Relaxed surfaces of NaCu4Rh8O16 (P-6m2)

Miller indices refer to the conventional cell with roughly a = 6.2 Å, c = 11.0 Å. A slab's termination, or an adsorbate's site, needn't be the most stable one. Unless it was free, the lattice is the bulk crystal's, which may come from another functional.

A (0001) slab (8 Cu, 2 Na, 32 O and 16 Rh atoms, net moment 5.7 μB), relaxed in r2SCAN:
58
Lattice="6.1322 0 0 0 10.6213 0 0 0 26.0187" pbc="T T F"
Na 0 10.617 7.683
O 1.518 0.876 9.167
O 4.614 0.876 9.167
O 0 3.532 9.228
O 3.066 3.536 9.226
O 1.531 6.199 9.217
O 4.601 6.199 9.217
O 0 8.868 9.171
O 3.066 8.859 9.261
Rh 3.066 1.769 10.128
Rh 1.533 4.426 10.132
Rh 4.599 4.426 10.132
Rh 0 7.082 10.132
Rh 3.066 7.077 10.141
Rh 0 1.774 10.165
Rh 1.534 9.737 10.178
Rh 4.598 9.737 10.178
O 0 0.003 11.205
O 3.066 0.016 11.199
O 1.548 2.653 11.179
O 4.584 2.653 11.179
O 0 5.32 11.174
O 3.066 5.308 11.175
O 1.528 7.956 11.193
O 4.604 7.956 11.193
Cu 0 0.001 13.024
Cu 3.066 0.021 13.021
Cu 1.553 2.644 13.003
Cu 4.58 2.644 13.003
Cu 0 5.332 12.998
Cu 3.066 5.311 12.995
Cu 1.514 7.955 13.016
Cu 4.619 7.955 13.016
O 3.066 0.009 14.844
O 1.538 2.646 14.826
O 4.594 2.646 14.826
O 0 5.326 14.82
O 3.066 5.314 14.814
O 1.518 7.963 14.84
O 4.614 7.963 14.84
O 0 10.618 14.843
Rh 1.532 4.426 15.841
Rh 4.6 4.426 15.841
Rh 0 1.766 15.877
Rh 3.066 1.771 15.887
Rh 0 7.079 15.89
Rh 3.066 7.085 15.853
Rh 1.533 9.737 15.886
Rh 4.599 9.737 15.886
O 1.535 0.888 16.802
O 4.597 0.888 16.802
O 0 3.549 16.758
O 3.066 3.558 16.848
O 0 8.847 16.793
O 3.066 8.843 16.791
O 1.548 6.187 16.851
O 4.584 6.187 16.851
Na 3.066 5.306 18.336

A (10-10) slab (8 Cu, 2 Na, 32 O and 16 Rh atoms, net moment 5.6 μB), relaxed in r2SCAN with the first 18 atoms held:
58
Lattice="6.1322 0 0 0 11.1987 0 0 0 24.5459" pbc="T T F"
Rh 1.537 2.85 10.938
Rh 4.595 2.85 10.938
Rh 1.537 8.348 10.938
Rh 4.595 8.348 10.938
O 0 3.728 11.825
O 3.066 3.828 11.804
O 3.066 7.371 11.804
O 0 7.471 11.825
Cu 1.574 0 12.734
Cu 4.558 0 12.734
O 1.551 1.824 12.721
O 4.581 1.824 12.721
O 1.551 9.375 12.721
O 4.581 9.375 12.721
Rh 0 2.85 13.6
Rh 3.066 2.892 13.595
Rh 0 8.348 13.6
Rh 3.066 8.307 13.595
O 1.517 1.801 7.469
O 4.615 1.801 7.469
O 1.517 9.398 7.469
O 4.615 9.398 7.469
Cu 1.506 0 7.626
Cu 4.626 0 7.626
Rh 0 2.79 8.3
Rh 3.066 2.755 8.289
Rh 0 8.409 8.3
Rh 3.066 8.444 8.289
O 1.551 3.796 9.161
O 4.581 3.796 9.161
O 1.551 7.402 9.161
O 4.581 7.402 9.161
Cu 0 0 9.834
Cu 3.066 0 9.84
O 0 1.825 10.026
O 3.066 1.825 10.031
O 0 9.373 10.026
O 3.066 9.374 10.031
Na 3.066 5.599 10.084
O 1.512 3.839 14.476
O 4.62 3.839 14.476
O 1.512 7.359 14.476
O 4.62 7.359 14.476
Cu 3.066 0 15.213
Cu 0 0 15.253
Na 0 5.599 15.307
O 0 1.814 15.389
O 3.066 1.818 15.366
O 0 9.385 15.389
O 3.066 9.38 15.366
Rh 1.534 2.934 16.236
Rh 4.598 2.934 16.236
Rh 1.534 8.265 16.236
Rh 4.598 8.265 16.236
O 0 3.811 17.001
O 0 7.388 17.001
O 3.066 3.674 17.066
O 3.066 7.524 17.066

A (10-12) slab (12 Cu, 3 Na, 48 O and 24 Rh atoms, net moment 8.4 μB), relaxed in r2SCAN with the first 45 atoms held:
87
Lattice="6.1322 0 0 0 15.4345 0 0 0 29.7039" pbc="T T F"
O 0 5.808 11.924
O 3.066 5.789 11.934
Cu 1.574 2.627 12.628
Cu 4.558 2.627 12.628
O 1.551 7.85 12.684
O 4.581 7.85 12.684
O 0 12.27 13.173
Rh 1.529 13.575 13.217
Rh 4.603 13.575 13.217
Rh 1.537 5.931 13.286
Rh 4.595 5.931 13.286
O 3.066 12.328 13.256
O 0 14.933 13.287
O 3.066 14.942 13.268
O 1.551 3.96 13.873
O 4.581 3.96 13.873
Cu 0 0.816 14.537
Cu 3.066 0.849 14.503
O 0 5.958 14.534
Na 3.066 8.534 14.537
O 3.066 6.044 14.587
O 1.551 10.421 15.122
O 4.581 10.421 15.122
Rh 0 11.716 15.116
Rh 3.066 11.743 15.148
Rh 0 4.1 15.218
Rh 3.066 4.133 15.243
O 1.515 13.093 15.217
O 4.617 13.093 15.217
O 0 2.135 15.788
O 3.066 2.154 15.778
O 1.515 4.195 16.537
O 4.617 4.195 16.537
Cu 1.492 14.407 16.481
Cu 4.64 14.407 16.481
O 3.066 8.615 17.026
Rh 1.529 2.277 17.14
Rh 4.603 2.277 17.14
O 0 8.673 17.11
Rh 1.537 9.921 17.07
Rh 4.595 9.921 17.07
O 0 11.287 17.121
O 3.066 11.278 17.14
O 1.515 0.305 17.726
O 4.617 0.305 17.726
O 1.532 2.42 7.446
O 4.6 2.42 7.446
Rh 0 3.712 7.504
Rh 3.066 3.712 7.501
O 1.533 4.989 7.579
O 4.599 4.989 7.579
Cu 1.519 6.181 8.937
Cu 4.613 6.181 8.937
Rh 1.534 1.802 9.346
Rh 4.599 1.802 9.346
O 0 0.526 9.359
O 3.066 0.53 9.351
O 0 3.179 9.41
O 3.066 3.179 9.403
O 1.517 7.585 10.076
O 4.615 7.585 10.076
Cu 0 4.637 10.519
Cu 3.066 4.623 10.527
Na 0 12.418 10.816
Rh 3.066 7.687 11.333
O 1.519 14.074 11.252
O 4.614 14.074 11.252
Rh 0 15.423 11.29
Rh 3.066 15.389 11.266
O 1.549 1.325 11.353
O 4.583 1.325 11.353
Rh 0 7.711 11.363
Na 0 6.403 16.921
Cu 0 12.691 18.283
Cu 3.066 12.679 18.303
O 0 2.316 18.411
O 3.066 2.304 18.395
Rh 0 0.432 19.076
Rh 3.066 0.426 19.065
O 0 13.882 19.663
O 3.066 13.882 19.666
O 1.539 0.533 20.351
O 4.594 0.533 20.351
Rh 1.533 14.129 21.061
Rh 4.599 14.129 21.061
O 0 14.112 22.175
O 3.066 14.112 22.176

A (10-12) slab (20 Cu, 5 Na, 80 O and 40 Rh atoms, net moment 13.7 μB), relaxed in r2SCAN with the first 45 atoms held:
145
Lattice="6.1322 0 0 0 15.4345 0 0 0 37.4104" pbc="T T F"
O 0 2.135 15.788
O 3.066 2.154 15.778
O 1.515 4.195 16.537
O 4.617 4.195 16.537
Cu 1.492 14.407 16.481
Cu 4.64 14.407 16.481
O 3.066 8.615 17.026
Rh 1.529 2.277 17.14
Rh 4.603 2.277 17.14
O 0 8.673 17.11
Rh 1.537 9.921 17.07
Rh 4.595 9.921 17.07
O 0 11.287 17.121
O 3.066 11.278 17.14
O 1.515 0.305 17.726
O 4.617 0.305 17.726
O 3.066 2.303 18.387
O 0 2.39 18.441
Na 0 4.879 18.391
Cu 0 12.629 18.356
Cu 3.066 12.596 18.391
O 1.515 6.766 18.975
O 4.617 6.766 18.975
Rh 0 8.089 19.001
Rh 3.066 8.062 18.97
Rh 3.066 0.445 19.071
Rh 0 0.478 19.096
O 1.551 9.439 19.07
O 4.581 9.439 19.07
O 0 13.934 19.631
O 3.066 13.914 19.641
Cu 1.574 10.753 20.334
Cu 4.558 10.753 20.334
O 1.551 0.541 20.39
O 4.581 0.541 20.39
O 0 4.961 20.879
Rh 1.529 6.266 20.923
Rh 4.603 6.266 20.923
O 3.066 5.019 20.963
O 0 7.624 20.994
O 3.066 7.633 20.974
Rh 1.537 14.057 20.993
Rh 4.595 14.057 20.993
O 1.551 12.085 21.58
O 4.581 12.085 21.58
O 1.532 2.459 7.47
O 4.6 2.459 7.47
Rh 0 3.749 7.53
Rh 3.066 3.75 7.527
O 1.533 5.027 7.602
O 4.599 5.027 7.602
Cu 1.519 6.23 8.95
Cu 4.613 6.23 8.95
O 0 0.556 9.367
O 3.066 0.56 9.362
Rh 1.534 1.832 9.366
Rh 4.598 1.832 9.366
O 0 3.21 9.436
O 3.066 3.213 9.43
O 1.517 7.639 10.084
O 4.615 7.639 10.084
Cu 0 4.681 10.526
Cu 3.066 4.674 10.531
Na 0 12.424 10.815
O 1.519 14.086 11.249
O 4.613 14.086 11.249
Rh 3.066 7.736 11.343
Rh 0 15.433 11.29
Rh 3.066 15.399 11.27
O 1.55 1.333 11.369
O 4.583 1.333 11.369
Rh 0 7.75 11.373
O 3.066 5.848 11.934
O 0 5.853 11.931
Cu 1.575 2.611 12.666
Cu 4.557 2.611 12.666
O 1.552 7.864 12.688
O 4.58 7.864 12.688
O 0 12.255 13.15
O 3.066 12.324 13.247
Rh 1.531 13.585 13.218
Rh 4.602 13.585 13.218
Rh 1.534 5.946 13.297
Rh 4.598 5.946 13.297
O 0 14.937 13.279
O 3.066 14.943 13.27
O 1.552 3.966 13.881
O 4.581 3.966 13.881
Cu 0 0.82 14.532
Cu 3.066 0.847 14.508
O 0 5.972 14.554
O 3.066 6.047 14.59
Na 3.066 8.505 14.572
O 1.551 10.421 15.12
O 4.581 10.421 15.12
Rh 0 11.716 15.115
Rh 3.066 11.745 15.146
Rh 0 4.102 15.22
Rh 3.066 4.133 15.247
O 1.513 13.095 15.211
O 4.619 13.095 15.211
Na 3.066 1.277 22.116
Cu 0 8.938 22.248
Cu 3.066 8.98 22.209
O 0 14.128 22.3
O 3.066 14.171 22.289
O 1.561 3.105 22.83
O 4.572 3.105 22.83
Rh 0 4.401 22.842
Rh 3.066 4.434 22.871
O 1.513 5.764 22.927
O 4.62 5.764 22.927
Rh 0 12.202 22.904
Rh 3.066 12.26 22.946
O 0 10.252 23.501
O 3.066 10.289 23.486
Cu 1.507 7.076 24.196
Cu 4.625 7.076 24.196
O 1.508 12.349 24.235
O 4.624 12.349 24.235
Na 0 14.476 24.619
O 3.066 1.373 24.7
Rh 1.53 2.531 24.715
Rh 4.603 2.531 24.715
O 0 1.335 24.753
O 0 3.925 24.861
O 3.066 3.921 24.866
Rh 1.532 10.422 24.852
Rh 4.6 10.422 24.852
O 1.534 8.436 25.413
O 4.598 8.436 25.413
Cu 0 5.347 25.997
Cu 3.066 5.338 26.007
O 0 10.445 26.117
O 3.066 10.445 26.109
Rh 0 8.555 26.761
Rh 3.066 8.556 26.761
O 0 6.57 27.344
O 3.066 6.572 27.343
O 1.533 8.651 28.043
O 4.599 8.651 28.043
Rh 1.533 6.808 28.741
Rh 4.599 6.808 28.741
O 0 6.779 29.855
O 3.066 6.781 29.856

A (10-11) slab (12 Cu, 3 Na, 48 O and 24 Rh atoms, net moment 8.2 μB), relaxed in r2SCAN with the first 44 atoms held:
87
Lattice="6.1322 0 0 3.0661 12.3941 0 0 0 30.809" pbc="T T F"
O 1.551 5.053 12.208
O 4.581 5.053 12.208
Rh 3.066 3.713 12.541
Rh 6.132 3.749 12.563
Rh 4.595 10.04 12.6
Rh 7.669 10.04 12.6
O 1.515 2.484 12.949
O 4.617 2.484 12.949
Na 6.132 0.508 12.981
Cu 4.558 6.695 13.002
Cu 7.706 6.695 13.002
O 4.581 8.349 13.771
O 7.683 8.349 13.771
O 6.132 10.453 13.778
O 3.066 10.552 13.802
O 3.066 3.929 14.58
O 6.132 3.926 14.601
Rh 1.529 2.614 14.956
Rh 4.603 2.614 14.956
Rh 3.066 8.939 15.019
Rh 6.132 8.9 15.005
O 6.132 1.36 15.32
Cu 3.066 5.588 15.337
O 3.066 1.441 15.382
Cu 6.132 5.568 15.38
O 3.066 7.224 16.143
O 6.132 7.209 16.158
O 4.617 9.401 16.23
O 7.647 9.401 16.23
O 1.515 2.778 17.007
O 4.617 2.778 17.007
Rh 6.132 1.438 17.34
Rh 3.066 1.473 17.361
Rh 4.603 7.765 17.399
Rh 7.662 7.765 17.399
O 1.551 0.208 17.748
O 4.581 0.208 17.748
Cu 1.492 4.42 17.8
Cu 4.64 4.42 17.8
Na 6.132 10.627 17.779
O 1.515 6.073 18.57
O 4.617 6.073 18.57
O 3.066 8.178 18.577
O 6.132 8.276 18.601
O 4.616 7.374 7.478
O 7.648 7.374 7.478
Rh 6.132 6.121 7.794
Rh 3.066 6.162 7.804
O 1.548 4.811 8.12
O 4.584 4.811 8.12
Na 3.066 3.099 8.296
Cu 4.629 8.933 8.393
Cu 7.636 8.933 8.393
O 4.616 10.634 9.011
O 7.648 10.634 9.011
O 3.066 6.224 9.778
O 6.132 6.228 9.768
Rh 1.53 4.917 10.156
Rh 4.603 4.917 10.156
Rh 3.066 11.116 10.178
Rh 6.132 11.141 10.203
Cu 3.066 7.952 10.385
Cu 6.132 7.958 10.374
O 3.066 3.644 10.507
O 6.132 3.704 10.562
O 3.066 9.514 11.339
O 6.132 9.517 11.335
O 4.579 11.668 11.415
O 7.685 11.668 11.415
O 3.066 1.653 19.417
O 6.132 1.655 19.4
Rh 1.531 0.284 19.724
Rh 4.601 0.284 19.724
Rh 3.066 6.612 19.806
Rh 6.132 6.637 19.81
Cu 6.132 3.357 20.05
Cu 3.066 3.347 20.075
O 6.132 11.573 20.061
O 3.066 11.659 20.167
O 3.066 4.921 20.982
O 6.132 4.93 20.971
O 4.594 7.121 20.992
O 7.671 7.121 20.992
Rh 1.532 5.588 22.231
Rh 4.6 5.588 22.231
O 3.066 5.906 23.299
O 6.132 5.915 23.297

A (20-21) slab (16 Cu, 4 Na, 64 O and 32 Rh atoms, net moment 11 μB), relaxed in r2SCAN with the first 58 atoms held:
116
Lattice="6.1322 0 0 3.0661 23.0184 0 0 0 28.1508" pbc="T T F"
Na 3.066 15.12 11.696
Rh 6.132 0.73 11.927
Rh 3.066 0.771 11.933
Rh 4.595 12.241 11.921
Rh 7.669 12.241 11.921
O 6.132 18.798 12.547
O 1.551 7.282 12.577
O 4.581 7.282 12.577
O 3.066 18.8 12.569
Cu 6.132 20.579 12.942
O 1.515 1.476 13.02
O 4.617 1.476 13.02
Cu 1.574 9.053 13.011
Cu 4.558 9.053 13.011
O 6.132 12.89 12.987
O 3.066 12.992 12.99
Cu 3.066 20.568 12.988
Rh 3.066 6.041 13.182
Rh 6.132 6.08 13.196
Rh 4.595 17.591 13.19
Rh 7.669 17.591 13.19
O 1.551 10.831 13.419
O 4.581 10.831 13.419
O 3.066 22.336 13.407
O 6.132 22.347 13.389
O 1.515 4.924 13.838
O 4.617 4.924 13.838
O 3.066 16.44 13.807
O 6.132 16.532 13.85
Na 6.132 2.998 14.28
Rh 1.529 0.119 14.505
Rh 4.603 0.119 14.505
Rh 6.132 11.627 14.511
Rh 3.066 11.668 14.516
O 3.066 6.676 15.131
O 6.132 6.678 15.153
O 4.581 18.178 15.161
O 7.683 18.178 15.161
Cu 3.066 8.457 15.526
O 3.066 0.769 15.571
O 6.132 0.87 15.573
Cu 6.132 8.446 15.572
O 4.617 12.372 15.604
O 7.647 12.372 15.604
Cu 4.558 19.95 15.595
Cu 7.706 19.95 15.595
Rh 1.529 5.469 15.773
Rh 4.603 5.469 15.773
Rh 3.066 16.938 15.766
Rh 6.132 16.977 15.78
O 3.066 10.225 15.973
O 6.132 10.214 15.991
O 4.581 21.727 16.003
O 7.683 21.727 16.003
O 6.132 4.318 16.391
O 3.066 4.41 16.434
O 4.617 15.82 16.421
O 7.647 15.82 16.421
O 1.515 8.556 7.462
O 4.617 8.556 7.462
Rh 3.066 7.442 8.036
Rh 6.132 7.4 8.034
Cu 1.503 10.27 8.037
Cu 4.629 10.27 8.037
O 4.616 12.059 8.298
O 7.648 12.059 8.298
O 1.548 6.191 8.628
O 4.584 6.191 8.628
Na 3.066 4.55 9.151
Rh 3.066 12.78 9.327
Rh 6.132 12.814 9.345
O 6.132 7.918 9.943
O 3.066 7.917 9.952
O 4.616 19.505 10.111
O 7.648 19.505 10.111
Cu 3.066 9.733 10.187
Cu 6.132 9.737 10.178
O 4.58 13.584 10.422
O 7.684 13.584 10.422
Rh 1.527 6.716 10.595
Rh 4.605 6.716 10.595
Rh 6.132 18.325 10.644
Cu 4.637 21.234 10.645
Cu 7.627 21.234 10.645
Rh 3.066 18.367 10.65
O 3.066 11.462 10.799
O 6.132 11.465 10.792
O 1.549 0.013 10.886
O 4.583 0.013 10.886
O 3.066 5.546 11.203
O 6.132 5.594 11.238
O 4.578 17.127 11.222
O 7.687 17.127 11.222
Na 6.132 13.899 16.835
Rh 1.534 11.081 17.099
Rh 4.598 11.081 17.099
Rh 3.066 22.536 17.101
Rh 6.132 22.508 17.101
O 3.066 17.574 17.735
O 6.132 17.575 17.758
Cu 3.066 19.373 18.019
O 3.066 11.591 18.086
O 6.132 11.749 18.052
Cu 6.132 19.367 18.051
O 1.54 0.233 18.158
O 4.593 0.233 18.158
Rh 4.598 16.297 18.338
Rh 7.666 16.297 18.338
O 3.066 21.105 18.589
O 6.132 21.098 18.605
O 6.132 15.265 18.879
O 3.066 15.391 18.981
Rh 4.599 22.008 19.688
Rh 7.666 22.008 19.688
O 3.066 22.546 20.663
O 6.132 22.538 20.667

A (20-23) slab (20 Cu, 5 Na, 80 O and 40 Rh atoms, net moment 14 μB), relaxed in r2SCAN with the first 100 atoms held:
145
Lattice="6.1322 0 0 3.0661 27.4858 0 0 0 30.3316" pbc="T T F"
O 1.551 3.016 11.737
O 4.581 3.016 11.737
O 3.066 7.528 11.676
O 6.132 7.545 11.663
O 3.066 16.777 11.712
O 6.132 16.771 11.733
O 4.581 21.27 11.688
O 7.683 21.27 11.688
Na 3.066 25.892 11.704
Rh 3.066 1.639 11.831
Rh 6.132 1.67 11.859
Rh 4.603 15.417 11.854
Rh 7.662 15.417 11.854
O 1.515 0.357 12.019
O 4.617 0.357 12.019
O 6.132 14.118 11.993
O 1.551 9.673 12.128
O 4.581 9.673 12.128
O 3.066 14.187 12.068
Cu 3.066 18.278 12.748
Cu 1.574 4.494 12.805
Cu 4.558 4.494 12.805
Cu 6.132 18.251 12.786
Rh 1.537 7.858 12.994
Rh 4.595 7.858 12.994
Rh 3.066 21.633 13.02
Rh 6.132 21.597 12.999
O 3.066 19.749 13.827
O 6.132 19.732 13.839
O 3.066 1.495 13.876
O 6.132 1.489 13.897
O 1.551 5.988 13.852
O 4.581 5.988 13.852
Na 3.066 10.61 13.868
O 4.617 15.22 13.901
O 7.647 15.22 13.901
Rh 1.529 0.135 14.017
Rh 4.603 0.135 14.017
Rh 6.132 13.843 13.995
Rh 3.066 13.874 14.023
O 6.132 8.059 14.226
O 1.551 12.561 14.182
O 4.581 12.561 14.182
O 3.066 26.322 14.157
O 6.132 26.391 14.232
O 3.066 8.152 14.267
O 4.617 21.877 14.292
O 7.647 21.877 14.292
Cu 3.066 2.996 14.912
Cu 6.132 2.969 14.95
Cu 4.64 16.698 14.969
Cu 7.624 16.698 14.969
Rh 6.132 6.315 15.163
Rh 3.066 6.351 15.184
Rh 4.603 20.062 15.158
Rh 7.662 20.062 15.158
O 6.132 4.449 16.003
O 3.066 4.467 15.99
O 6.132 13.699 16.04
O 4.617 18.192 16.015
O 7.647 18.192 16.015
Na 6.132 22.814 16.032
O 3.066 13.692 16.061
O 4.581 27.424 16.065
O 7.683 27.424 16.065
Rh 1.537 12.338 16.181
Rh 4.595 12.338 16.181
Rh 3.066 26.046 16.159
Rh 6.132 26.078 16.186
O 3.066 11.04 16.321
O 4.617 24.765 16.346
O 7.647 24.765 16.346
O 6.132 11.109 16.395
O 3.066 20.263 16.39
O 6.132 20.356 16.43
O 1.515 6.595 16.456
O 4.617 6.595 16.456
Cu 1.492 1.416 17.133
Cu 4.64 1.416 17.133
Cu 3.066 15.173 17.114
Cu 6.132 15.2 17.075
Rh 1.529 4.78 17.322
Rh 4.603 4.78 17.322
Rh 3.066 18.519 17.327
Rh 6.132 18.555 17.347
O 1.515 2.91 18.179
O 4.617 2.91 18.179
Na 6.132 7.532 18.196
O 3.066 16.653 18.167
O 6.132 16.671 18.154
O 3.066 25.902 18.204
O 6.132 25.896 18.224
Rh 4.603 24.542 18.345
Rh 7.662 24.542 18.345
O 6.132 23.244 18.484
O 3.066 4.981 18.553
O 6.132 5.074 18.594
O 4.581 18.799 18.62
O 7.683 18.799 18.62
O 3.066 23.313 18.559
O 1.533 6.114 7.486
O 4.599 6.114 7.486
Rh 3.066 4.838 7.59
Rh 6.132 4.838 7.594
O 1.532 3.55 7.715
O 4.6 3.55 7.715
Cu 1.52 7.486 8.66
Cu 4.612 7.486 8.66
O 3.066 4.574 9.548
O 6.132 4.575 9.556
O 1.517 9.041 9.582
O 4.615 9.041 9.582
Rh 1.534 3.202 9.683
Rh 4.598 3.202 9.683
Na 6.132 13.961 9.702
O 4.579 18.309 9.678
O 7.685 18.309 9.678
O 4.617 15.675 9.834
O 7.647 15.675 9.834
Rh 3.066 17.024 9.753
Rh 6.132 17.069 9.778
O 3.066 1.939 9.854
O 6.132 1.94 9.873
Cu 6.132 6.178 10.446
Cu 3.066 6.165 10.455
Rh 3.066 9.321 10.814
Rh 6.132 9.348 10.839
Cu 4.557 19.69 10.837
Cu 7.707 19.69 10.837
Cu 3.066 27.466 19.144
Cu 6.132 27.451 19.172
Rh 3.066 3.218 19.489
Rh 6.132 3.241 19.498
Rh 4.599 17.052 19.525
Rh 7.665 17.052 19.525
O 6.132 1.358 20.341
O 3.066 1.347 20.353
O 3.066 17.14 20.637
O 6.132 17.151 20.635
O 1.54 3.514 20.749
O 4.593 3.514 20.749
Rh 1.532 1.786 21.698
Rh 4.6 1.786 21.698
O 3.066 1.912 22.806
O 6.132 1.925 22.806

A (11-20) slab (16 Cu, 4 Na, 64 O and 32 Rh atoms, net moment 11.3 μB), relaxed in r2SCAN:
116
Lattice="10.6213 0 0 0 11.1987 0 0 0 27.0771" pbc="T T F"
O 2.698 1.805 7.473
Rh 4.429 2.846 7.497
O 6.147 3.734 7.513
O 6.147 7.465 7.513
Rh 4.429 8.353 7.497
O 2.698 9.394 7.473
Cu 2.746 0 7.648
Cu 5.044 0 8.916
O 5.313 1.795 8.921
O 3.562 3.835 8.941
O 3.562 7.363 8.941
O 5.313 9.403 8.921
O 0.096 1.792 9.038
Rh 1.786 2.81 8.964
Rh 7.098 2.937 8.964
Rh 7.098 8.262 8.964
Rh 1.786 8.389 8.964
O 0.096 9.407 9.038
O 8.766 3.814 9.075
Na 5.315 5.599 9.117
O 8.766 7.385 9.075
Cu 0.181 0 9.193
Cu 2.594 0 10.282
O 2.652 1.833 10.445
Rh 9.722 2.862 10.415
Rh 9.722 8.336 10.415
O 2.652 9.366 10.445
O 7.961 1.81 10.481
Rh 4.427 2.834 10.487
O 0.866 3.838 10.481
O 6.165 3.818 10.481
O 0.866 7.361 10.481
O 6.165 7.38 10.481
Rh 4.427 8.365 10.487
O 7.961 9.388 10.481
Cu 7.982 0 10.584
Cu 10.602 0 11.945
Cu 5.349 0 12.005
O 0 1.82 11.967
O 5.325 1.82 12.011
Rh 1.759 2.847 12.003
Rh 7.086 2.873 12.013
O 3.543 3.737 12.024
O 8.87 3.81 11.992
Na 0.002 5.599 11.989
O 8.87 7.389 11.992
O 3.543 7.462 12.024
Rh 7.086 8.326 12.013
Rh 1.759 8.351 12.003
O 0 9.378 11.967
O 5.325 9.378 12.011
Cu 7.947 0 13.447
O 7.955 1.822 13.515
Rh 9.741 2.839 13.516
O 0.882 3.817 13.509
O 0.882 7.381 13.509
Rh 9.741 8.36 13.516
O 7.955 9.377 13.515
Cu 2.636 0 13.63
O 2.644 1.822 13.563
Rh 4.43 2.839 13.561
O 6.193 3.817 13.568
O 6.193 7.381 13.568
Rh 4.43 8.36 13.561
O 2.644 9.377 13.563
Cu 0.038 0 15.072
Cu 5.291 0 15.132
O 0.014 1.82 15.066
O 5.311 1.82 15.11
Rh 7.07 2.847 15.074
Rh 1.776 2.873 15.064
O 8.853 3.737 15.053
O 3.559 3.81 15.085
Na 5.313 5.599 15.088
O 3.559 7.389 15.085
O 8.853 7.462 15.053
Rh 1.776 8.326 15.064
Rh 7.07 8.351 15.074
O 0.014 9.378 15.066
O 5.311 9.378 15.11
Cu 2.671 0 16.494
O 2.65 1.81 16.596
O 7.963 1.833 16.632
Rh 9.737 2.834 16.59
O 0.854 3.818 16.596
O 6.177 3.838 16.596
O 0.854 7.38 16.596
O 6.177 7.361 16.596
Rh 9.737 8.365 16.59
O 2.65 9.388 16.596
O 7.963 9.366 16.632
Rh 4.411 2.862 16.662
Rh 4.411 8.336 16.662
Cu 7.905 0 16.795
Cu 5.491 0 17.884
O 5.406 1.792 18.039
O 3.456 3.814 18.002
Na 0.004 5.599 17.961
O 3.456 7.385 18.002
O 5.406 9.407 18.039
Rh 7.096 2.81 18.113
Rh 1.788 2.937 18.113
O 8.873 3.835 18.136
O 8.873 7.363 18.136
Rh 1.788 8.262 18.113
Rh 7.096 8.389 18.113
Cu 10.355 0 18.161
O 0.002 1.795 18.156
O 0.002 9.403 18.156
Cu 8.057 0 19.429
O 8.009 1.805 19.604
Rh 9.74 2.846 19.58
O 0.836 3.734 19.564
O 0.836 7.465 19.564
Rh 9.74 8.353 19.58
O 8.009 9.394 19.604
